Relaxed structures: I4/mmm In(101) on Fd-3m NdMg2(111)

13 cells of In(101) on 4 of NdMg2(111), with [2-1-2] along [10-1]; the film is strained by +2.6% and +2.0% in the plane and −3.9% along its normal. The learned potential PET-MAD placed the film on the substrate, for up to three pairs of terminations. DFT then relaxed up to 6 Å on each side of the interface, with the rest of the substrate held and the rest of the film rigid, and the same atoms of each slab alone.

The interface (In65Mg48Nd24), relaxed in r2SCAN+rVV10:
137
Lattice="12.237 0 0 -6.1185 10.5976 0 0 0 38.4" pbc="T T F"
Mg 1.524 0.881 6.553
Mg 4.567 0.88 6.552
Mg 7.642 0.881 6.553
Mg 10.685 0.88 6.552
Mg 3.047 3.517 6.557
Mg 9.165 3.517 6.557
Mg -1.536 6.18 6.553
Mg 1.508 6.179 6.552
Mg 4.583 6.18 6.553
Mg 7.626 6.179 6.552
Mg -0.013 8.816 6.557
Mg 6.106 8.816 6.557
Nd -0.014 3.526 8.376
Nd 6.104 3.526 8.376
Nd -3.073 8.825 8.376
Nd 3.045 8.825 8.376
Mg 3.054 1.761 9.029
Mg 9.172 1.761 9.029
Mg -0.005 7.06 9.029
Mg 6.113 7.06 9.029
Nd 6.112 0.003 9.572
Nd 12.231 0.003 9.572
Nd 3.053 5.302 9.572
Nd 9.172 5.302 9.572
Mg 3.059 0 11.528
Mg 9.178 0 11.528
Mg -1.53 2.649 11.528
Mg 1.53 2.649 11.528
Mg 4.589 2.649 11.528
Mg 7.648 2.649 11.528
Mg 0 5.299 11.528
Mg 6.119 5.299 11.528
Mg -4.589 7.948 11.528
Mg -1.53 7.948 11.528
Mg 1.53 7.948 11.528
Mg 4.589 7.948 11.528
Nd 0 0 13.401
Nd 6.119 0 13.401
Nd -3.059 5.299 13.401
Nd 3.059 5.299 13.401
Mg 0 3.533 14.026
Mg 6.119 3.533 14.026
Mg -3.059 8.831 14.026
Mg 3.059 8.831 14.026
Nd 3.062 1.755 14.597
Nd 9.179 1.757 14.585
Nd 0.009 7.067 14.597
Nd 6.123 7.059 14.591
Mg -0.004 1.777 16.535
Mg 6.116 1.79 16.532
Mg -1.506 4.401 16.515
Mg 1.515 4.407 16.544
Mg 4.602 4.405 16.529
Mg 7.638 4.4 16.533
Mg -3.053 7.08 16.522
Mg 3.052 7.079 16.54
Mg -4.578 9.699 16.512
Mg -1.544 9.712 16.53
Mg 1.548 9.709 16.532
Mg 4.567 9.707 16.536
Nd 6.103 7.047 18.325
Nd 3.049 1.764 18.36
Nd 9.2 1.769 18.369
Nd 0.024 7.062 18.352
Mg 6.145 0.044 18.922
Mg -2.998 5.276 18.901
Mg 3.071 5.285 18.938
Mg 6.132 10.571 18.927
Nd -3.069 8.807 19.809
Nd 6.117 3.523 19.937
Nd 0.035 3.518 19.973
Nd 3.024 8.843 19.963
In 10.717 0.869 21.248
In 7.624 6.157 21.164
In -0.063 8.831 21.192
In 1.556 0.815 21.293
In 4.564 0.85 21.289
In 7.662 0.925 21.323
In 3.092 3.456 21.256
In 9.213 3.535 21.278
In -1.487 6.193 21.287
In 1.524 6.198 21.322
In 4.594 6.177 21.296
In 6.117 8.789 21.279
In -3.265 7.989 23.291
In 1.709 9.076 23.625
In -1.227 2.756 23.681
In 1.433 3.88 23.747
In 6.018 4.806 23.71
In 4.186 2.459 24.091
In 9.016 5.005 24.108
In 3.194 6.402 24.102
In -1.143 10.012 24.131
In 4.278 10.422 24.082
In 1.711 0.26 24.201
In 7.49 1.928 24.155
In -0.284 6.618 24.163
In 6.001 7.961 24.213
In 8.946 0.365 26.753
In 5.651 1.18 26.753
In 2.356 1.995 26.753
In -0.938 2.811 26.753
In 8.004 3.626 26.753
In 4.71 4.441 26.753
In 1.415 5.256 26.753
In -1.879 6.071 26.753
In 7.063 6.886 26.753
In 3.768 7.702 26.753
In 0.474 8.517 26.753
In -2.821 9.332 26.753
In 6.122 10.147 26.753
In 3.792 0.641 29.286
In 0.498 1.456 29.286
In 9.44 2.271 29.286
In 6.146 3.086 29.286
In 2.851 3.901 29.286
In -0.444 4.717 29.286
In 8.499 5.532 29.286
In 5.204 6.347 29.286
In 1.91 7.162 29.286
In -1.385 7.978 29.286
In -4.679 8.793 29.286
In 4.263 9.608 29.286
In 0.968 10.423 29.286
In 1.917 0.106 31.926
In 10.859 0.921 31.926
In 7.565 1.736 31.926
In 4.27 2.551 31.926
In 0.975 3.367 31.926
In -2.319 4.182 31.926
In 6.623 4.997 31.926
In 3.329 5.812 31.926
In 0.034 6.628 31.926
In -3.26 7.443 31.926
In 5.682 8.258 31.926
In 2.387 9.073 31.926
In -0.907 9.888 31.926

The strained slab of I4/mmm In(101) alone (In65), relaxed in r2SCAN+rVV10:
65
Lattice="12.237 0 0 -6.1185 10.5976 0 0 0 24" pbc="T T F"
In 3.806 0.577 6.832
In 0.511 1.393 6.832
In 9.454 2.208 6.832
In 6.159 3.023 6.832
In 2.864 3.838 6.832
In -0.43 4.653 6.832
In 8.512 5.468 6.832
In 5.218 6.284 6.832
In 1.923 7.099 6.832
In -1.371 7.914 6.832
In -4.666 8.729 6.832
In 4.276 9.544 6.832
In 0.982 10.36 6.832
In 1.936 0.032 9.47
In 10.879 0.847 9.47
In 7.584 1.663 9.47
In 4.29 2.478 9.47
In 0.995 3.293 9.47
In -2.299 4.108 9.47
In 6.643 4.923 9.47
In 3.348 5.739 9.47
In 0.054 6.554 9.47
In -3.241 7.369 9.47
In 5.702 8.184 9.47
In 2.407 8.999 9.47
In -0.888 9.815 9.47
In 9.012 0.312 11.995
In 5.717 1.127 11.995
In 2.422 1.943 11.995
In -0.872 2.758 11.995
In 8.07 3.573 11.995
In 4.776 4.388 11.995
In 1.481 5.203 11.995
In -1.814 6.019 11.995
In 7.129 6.834 11.995
In 3.834 7.649 11.995
In 0.54 8.464 11.995
In -2.755 9.279 11.995
In 6.188 10.095 11.995
In 3.858 0.588 14.528
In 0.564 1.403 14.528
In 9.506 2.218 14.528
In 6.212 3.034 14.528
In 2.917 3.849 14.528
In -0.377 4.664 14.528
In 8.565 5.479 14.528
In 5.27 6.294 14.528
In 1.976 7.11 14.528
In -1.319 7.925 14.528
In -4.613 8.74 14.528
In 4.329 9.555 14.528
In 1.034 10.37 14.528
In 1.983 0.053 17.168
In 10.925 0.868 17.168
In 7.631 1.684 17.168
In 4.336 2.499 17.168
In 1.041 3.314 17.168
In -2.253 4.129 17.168
In 6.689 4.944 17.168
In 3.395 5.76 17.168
In 0.1 6.575 17.168
In -3.194 7.39 17.168
In 5.748 8.205 17.168
In 2.453 9.02 17.168
In -0.841 9.835 17.168

The interface (In65Mg48Nd24), relaxed in r2SCAN+rVV10:
137
Lattice="12.237 0 0 -6.1185 10.5976 0 0 0 40.32" pbc="T T F"
Nd 3.053 1.756 7.318
Nd 9.171 1.756 7.318
Nd -0.007 7.055 7.318
Nd 6.112 7.055 7.318
Mg 3.052 5.294 7.646
Mg 9.171 5.294 7.646
Mg -0.007 10.592 7.646
Mg 6.112 10.592 7.646
Nd 0.001 3.53 8.394
Nd 6.119 3.53 8.394
Nd -3.058 8.829 8.394
Nd 3.06 8.829 8.394
Mg 1.53 0.879 10.267
Mg 4.589 0.881 10.27
Mg 7.649 0.879 10.267
Mg 10.708 0.881 10.27
Mg 3.062 3.53 10.264
Mg 9.181 3.53 10.264
Mg -1.529 6.177 10.267
Mg 1.53 6.18 10.27
Mg 4.59 6.177 10.267
Mg 7.648 6.18 10.27
Mg 0.003 8.829 10.264
Mg 6.121 8.829 10.264
Nd 0 3.533 12.171
Nd 6.119 3.533 12.171
Nd -3.059 8.831 12.171
Nd 3.059 8.831 12.171
Mg 3.059 1.766 12.796
Mg 9.178 1.766 12.796
Mg 0 7.065 12.796
Mg 6.119 7.065 12.796
Nd 0 0 13.42
Nd 6.119 0 13.42
Nd -3.059 5.299 13.42
Nd 3.059 5.299 13.42
Mg 3.059 0 15.293
Mg 9.178 0 15.293
Mg -1.53 2.649 15.293
Mg 1.53 2.649 15.293
Mg 4.589 2.649 15.293
Mg 7.648 2.649 15.293
Mg 0 5.299 15.293
Mg 6.119 5.299 15.293
Mg -4.589 7.948 15.293
Mg -1.53 7.948 15.293
Mg 1.53 7.948 15.293
Mg 4.589 7.948 15.293
Nd 3.05 5.293 17.144
Nd 6.142 0.018 17.188
Nd -6.085 10.584 17.179
Nd -3.044 5.284 17.297
Mg -0.022 3.535 17.811
Mg 6.141 3.529 17.805
Mg -3.026 8.805 17.817
Mg 3.087 8.843 17.778
Nd 3.032 1.773 18.371
Nd 9.173 1.78 18.409
Nd -0.011 7.091 18.36
Nd 6.142 7.074 18.398
Mg 0.029 1.721 20.241
Mg 4.495 4.429 20.178
Mg 1.501 4.474 20.219
Mg 3.105 7.049 20.178
Mg -1.454 9.722 20.234
Mg 4.697 9.652 20.238
Mg 6.107 1.77 20.276
Mg 7.543 4.507 20.34
Mg -4.555 9.715 20.279
Mg 1.578 9.803 20.276
Mg -1.603 4.362 20.443
Mg -3.057 7.058 20.396
In 0.396 7.302 21.57
In 9.506 1.393 21.668
In 3.053 1.714 21.671
In 5.956 7.022 21.65
In 6.029 0.113 22.836
In 0.231 3.35 22.79
In 5.533 3.499 22.763
In 2.871 5.358 22.769
In 3.153 8.758 22.787
In -2.938 9.074 22.81
In -5.973 10.509 22.849
In 8.58 3.787 23.045
In -1.75 6.137 23.102
In 5.702 6.489 24.604
In 4.047 0.716 25.084
In 10.054 2.035 25.09
In -0.624 8.142 25.147
In 1.085 1.602 25.241
In 1.65 10.405 25.226
In 3.45 3.827 25.293
In 2.432 7.066 25.297
In 4.747 9.531 25.319
In 6.677 2.951 25.423
In -0.062 4.797 25.385
In -4.325 8.737 25.359
In 8.689 5.655 25.458
In 2.381 0.025 27.854
In 11.324 0.84 27.854
In 8.029 1.655 27.854
In 4.734 2.47 27.854
In 1.44 3.285 27.854
In -1.855 4.101 27.854
In 7.088 4.916 27.854
In 3.793 5.731 27.854
In 0.499 6.546 27.854
In -2.796 7.361 27.854
In 6.146 8.177 27.854
In 2.852 8.992 27.854
In -0.443 9.807 27.854
In 9.465 0.3 30.387
In 6.17 1.116 30.387
In 2.876 1.931 30.387
In -0.419 2.746 30.387
In 8.524 3.561 30.387
In 5.229 4.376 30.387
In 1.935 5.192 30.387
In -1.36 6.007 30.387
In 7.582 6.822 30.387
In 4.288 7.637 30.387
In 0.993 8.452 30.387
In -2.301 9.268 30.387
In -5.596 10.083 30.387
In 4.295 0.581 33.027
In 1 1.396 33.027
In 9.943 2.211 33.027
In 6.648 3.026 33.027
In 3.354 3.842 33.027
In 0.059 4.657 33.027
In 9.001 5.472 33.027
In 5.707 6.287 33.027
In 2.412 7.102 33.027
In -0.882 7.918 33.027
In -4.177 8.733 33.027
In 4.765 9.548 33.027
In 1.471 10.363 33.027
